Relaxed structures: R-3 CaSnO3(0001) on P-3m1 CaMg2Sb2(0001)

3 cells of CaSnO3(0001) on 4 of CaMg2Sb2(0001), with [01-10] along [11-20]; the film is strained by −2.4% and −2.4% in the plane and +2.2% along its normal. The learned potential PET-MAD placed the film on the substrate, for up to three pairs of terminations. DFT then relaxed up to 6 Å on each side of the interface, with the rest of the substrate held and the rest of the film rigid, and the same atoms of each slab alone.

The interface (36 Ca, 24 Mg, 72 O, 24 Sb and 24 Sn atoms), relaxed in r2SCAN+rVV10:
180
Lattice="9.3036 0 0 -4.6518 8.0572 0 0 0 56" pbc="T T F"
Mg 2.323 1.347 7.287
Mg 6.975 1.347 7.287
Mg -0.003 5.376 7.287
Mg 4.649 5.376 7.287
Sb -0.001 2.689 7.881
Sb 4.651 2.689 7.881
Sb -2.327 6.717 7.881
Sb 2.325 6.717 7.881
Ca 0.004 0.002 9.838
Ca 4.655 0.002 9.838
Ca -2.322 4.031 9.838
Ca 2.33 4.031 9.838
Sb 2.326 1.343 11.664
Sb 6.978 1.343 11.664
Sb 0 5.371 11.664
Sb 4.652 5.371 11.664
Mg 0 2.686 12.592
Mg 4.652 2.686 12.592
Mg -2.326 6.714 12.592
Mg 2.326 6.714 12.592
Mg 2.326 1.343 14.57
Mg 6.978 1.343 14.57
Mg 0 5.371 14.57
Mg 4.652 5.371 14.57
Sb 0 2.686 15.497
Sb 4.652 2.686 15.497
Sb -2.326 6.714 15.497
Sb 2.326 6.714 15.497
Ca 0 0 17.35
Ca 4.652 0 17.35
Ca -2.326 4.029 17.35
Ca 2.326 4.029 17.35
Sb 2.326 1.343 19.202
Sb 6.978 1.343 19.202
Sb 0 5.371 19.202
Sb 4.652 5.371 19.202
Mg 0 2.686 20.13
Mg 4.652 2.686 20.13
Mg -2.326 6.714 20.13
Mg 2.326 6.714 20.13
Mg 2.326 1.343 22.108
Mg 6.978 1.343 22.108
Mg 0 5.371 22.108
Mg 4.652 5.371 22.108
Sb 4.646 2.684 23.008
Sb -2.322 6.71 23.009
Sb 2.326 6.721 23.009
Sb 0 2.686 23.054
Ca 4.654 0.002 24.897
Ca 2.557 4.185 24.946
Ca 6.723 4.153 24.946
Ca 4.668 7.781 24.942
Mg 0.002 2.687 25.918
Sb 7.018 1.267 26.706
Sb 2.374 1.419 26.698
Sb -0.103 5.377 26.706
Sb 4.646 5.378 27.013
Mg 5.756 3.13 28.325
Mg 2.142 5.532 28.324
Mg -3.272 7.465 28.328
Ca 4.643 0.003 28.759
Ca -0.01 2.688 28.949
O 4.755 2.068 29.931
O 1.722 6.93 29.931
O -1.854 7.127 29.933
O 6.454 4.2 29.957
O 2.717 4.392 29.956
O 4.753 7.533 29.957
O 1.574 1.696 30.192
O 7.644 1.815 30.195
O 0.056 4.555 30.194
Ca 4.641 5.375 30.279
Sn 7.73 0.021 30.994
Sn 3.082 2.67 30.994
Sn -1.54 5.377 30.995
Sn 1.542 0.065 31.374
Sn 6.243 2.657 31.373
Sn 1.486 5.346 31.372
O 4.575 3.513 32.199
O -3.016 6.25 32.2
O 3.061 6.363 32.198
O 6.406 0.887 32.393
O 2.993 1.091 32.394
O -0.127 6.09 32.393
O -0.106 0.592 32.454
O 1.853 3.655 32.453
O -1.78 3.821 32.455
Ca -0.011 2.69 33.316
Ca 4.641 0.004 33.424
Ca 4.641 5.375 33.494
Ca 7.75 0.023 34.224
Ca 3.069 2.687 34.224
Ca -1.549 5.359 34.224
O 4.798 1.597 35.217
O 1.29 1.757 35.217
O 7.835 2.029 35.216
O 0.146 4.283 35.217
O 5.942 4.443 35.217
O 3.183 4.715 35.216
O 4.798 6.969 35.217
O 1.29 7.128 35.217
O -1.469 7.401 35.216
Sn 1.54 0.004 36.221
Sn 6.191 2.69 36.221
Sn 1.54 5.375 36.221
Sn 4.641 0.004 36.58
Sn -0.011 2.689 36.58
Sn 4.641 5.375 36.58
O 2.999 0.665 37.584
O 0.238 0.936 37.584
O 6.036 1.096 37.584
O -1.653 3.351 37.584
O 4.89 3.622 37.584
O 1.384 3.781 37.584
O 2.999 6.037 37.584
O 0.238 6.307 37.584
O -3.268 6.467 37.584
Ca 7.743 0.004 38.577
Ca 3.091 2.689 38.577
Ca -1.56 5.375 38.577
Ca 1.54 0.004 39.419
Ca 6.192 2.689 39.419
Ca 1.54 5.375 39.419
O 7.899 1.597 40.411
O 4.391 1.757 40.412
O 1.632 2.029 40.411
O 3.247 4.283 40.411
O -0.26 4.443 40.412
O 6.284 4.715 40.411
O -1.405 6.969 40.411
O 4.391 7.128 40.412
O 1.632 7.401 40.411
Sn 4.641 0.004 41.415
Sn -0.011 2.69 41.415
Sn 4.641 5.375 41.415
Sn 7.742 0.004 41.775
Sn 3.091 2.689 41.775
Sn -1.561 5.375 41.775
O 6.1 0.665 42.779
O 3.339 0.936 42.779
O -0.167 1.096 42.779
O 1.448 3.351 42.779
O -1.312 3.622 42.779
O 4.485 3.781 42.779
O -3.204 6.037 42.779
O 3.339 6.307 42.779
O -0.167 6.467 42.779
Ca 1.541 0.004 43.771
Ca 6.193 2.689 43.771
Ca 1.541 5.375 43.771
Ca 4.643 0.004 44.608
Ca -0.008 2.69 44.608
Ca 4.643 5.375 44.608
O 1.712 1.625 45.603
O 7.512 1.732 45.602
O 4.705 2.029 45.601
O 6.363 4.311 45.603
O 2.86 4.418 45.602
O 0.053 4.714 45.601
O 1.711 6.996 45.603
O -1.792 7.104 45.602
O 4.705 7.4 45.601
Sn 7.744 0.004 46.701
Sn 3.092 2.69 46.701
Sn -1.56 5.375 46.701
Sn 1.542 0.004 46.901
Sn 6.194 2.69 46.901
Sn 1.543 5.376 46.901
O -0.051 0.675 47.962
O 2.922 1.047 47.96
O 6.406 0.974 47.96
O 4.601 3.361 47.962
O -1.73 3.733 47.96
O 1.754 3.659 47.96
O -0.051 6.047 47.962
O -2.898 6.345 47.96
O 2.922 6.418 47.96
Ca 4.644 0.003 48.72
Ca -0.008 2.689 48.72
Ca 4.644 5.374 48.72

The strained slab of R-3 CaSnO3(0001) alone (24 Ca, 72 O and 24 Sn atoms), relaxed in r2SCAN+rVV10:
120
Lattice="9.3036 0 0 -4.6518 8.0572 0 0 0 33.6" pbc="T T F"
Ca 4.636 0.007 7.115
Ca -0.016 2.692 7.115
Ca 4.636 5.378 7.115
O 1.719 1.647 7.825
O 7.514 1.714 7.825
O 4.675 2.032 7.825
O 6.371 4.332 7.825
O 2.863 4.399 7.825
O 0.023 4.718 7.825
O 1.719 7.018 7.825
O -1.789 7.085 7.825
O 4.675 7.403 7.825
Sn 7.737 0.007 8.895
Sn 3.085 2.693 8.895
Sn -1.566 5.378 8.895
Sn 1.535 0.007 9.085
Sn 6.187 2.693 9.085
Sn 1.535 5.378 9.085
O -0.074 0.676 10.184
O 6.412 0.965 10.184
O 2.919 1.067 10.184
O 4.577 3.362 10.184
O 1.76 3.65 10.184
O -1.733 3.752 10.184
O -0.074 6.047 10.184
O -2.891 6.336 10.184
O 2.919 6.438 10.184
Ca 4.636 0.007 11.194
Ca -0.016 2.693 11.194
Ca 4.636 5.379 11.194
Ca 7.737 0.008 12.031
Ca 3.085 2.693 12.031
Ca -1.567 5.379 12.031
O 4.793 1.601 13.018
O 1.285 1.761 13.019
O 7.83 2.033 13.018
O 0.141 4.287 13.018
O 5.937 4.446 13.019
O 3.178 4.719 13.018
O 4.793 6.973 13.018
O 1.285 7.132 13.019
O -1.474 7.404 13.018
Sn 1.535 0.008 14.023
Sn 6.187 2.694 14.023
Sn 1.535 5.379 14.023
Sn 4.636 0.008 14.382
Sn -0.015 2.693 14.382
Sn 4.637 5.379 14.382
O 2.994 0.669 15.386
O 0.233 0.94 15.386
O 6.031 1.099 15.386
O -1.658 3.355 15.386
O 4.885 3.626 15.386
O 1.379 3.785 15.386
O 2.994 6.04 15.386
O 0.233 6.311 15.386
O -3.273 6.471 15.386
Ca 7.739 0.007 16.378
Ca 3.087 2.693 16.378
Ca -1.565 5.379 16.378
Ca 1.535 0.008 17.221
Ca 6.187 2.693 17.221
Ca 1.535 5.379 17.221
O 7.894 1.601 18.213
O 4.387 1.761 18.214
O 1.627 2.033 18.213
O 3.243 4.287 18.213
O -0.265 4.446 18.214
O 6.279 4.719 18.213
O -1.409 6.973 18.213
O 4.387 7.132 18.214
O 1.627 7.404 18.213
Sn 4.636 0.008 19.217
Sn -0.016 2.694 19.217
Sn 4.636 5.379 19.217
Sn 7.738 0.008 19.577
Sn 3.086 2.693 19.577
Sn -1.566 5.379 19.577
O 6.095 0.669 20.581
O 3.335 0.94 20.581
O -0.171 1.099 20.58
O 1.443 3.355 20.581
O -1.317 3.626 20.581
O 4.48 3.785 20.58
O -3.208 6.04 20.581
O 3.335 6.311 20.581
O -0.171 6.471 20.58
Ca 1.536 0.007 21.573
Ca 6.188 2.693 21.573
Ca 1.536 5.379 21.573
Ca 4.639 0.008 22.41
Ca -0.013 2.694 22.41
Ca 4.639 5.379 22.41
O 1.707 1.629 23.405
O 7.507 1.736 23.404
O 4.7 2.032 23.403
O 6.359 4.314 23.405
O 2.855 4.422 23.404
O 0.048 4.718 23.403
O 1.707 7 23.405
O -1.797 7.107 23.404
O 4.7 7.404 23.403
Sn 7.739 0.008 24.502
Sn 3.087 2.693 24.502
Sn -1.565 5.379 24.502
Sn 1.538 0.008 24.703
Sn 6.19 2.694 24.703
Sn 1.538 5.379 24.703
O -0.056 0.679 25.763
O 6.401 0.978 25.762
O 2.917 1.051 25.762
O 4.596 3.365 25.763
O -1.735 3.736 25.762
O 1.749 3.663 25.762
O -0.056 6.05 25.763
O -2.902 6.349 25.762
O 2.917 6.422 25.762
Ca 4.639 0.007 26.522
Ca -0.013 2.692 26.522
Ca 4.639 5.378 26.522
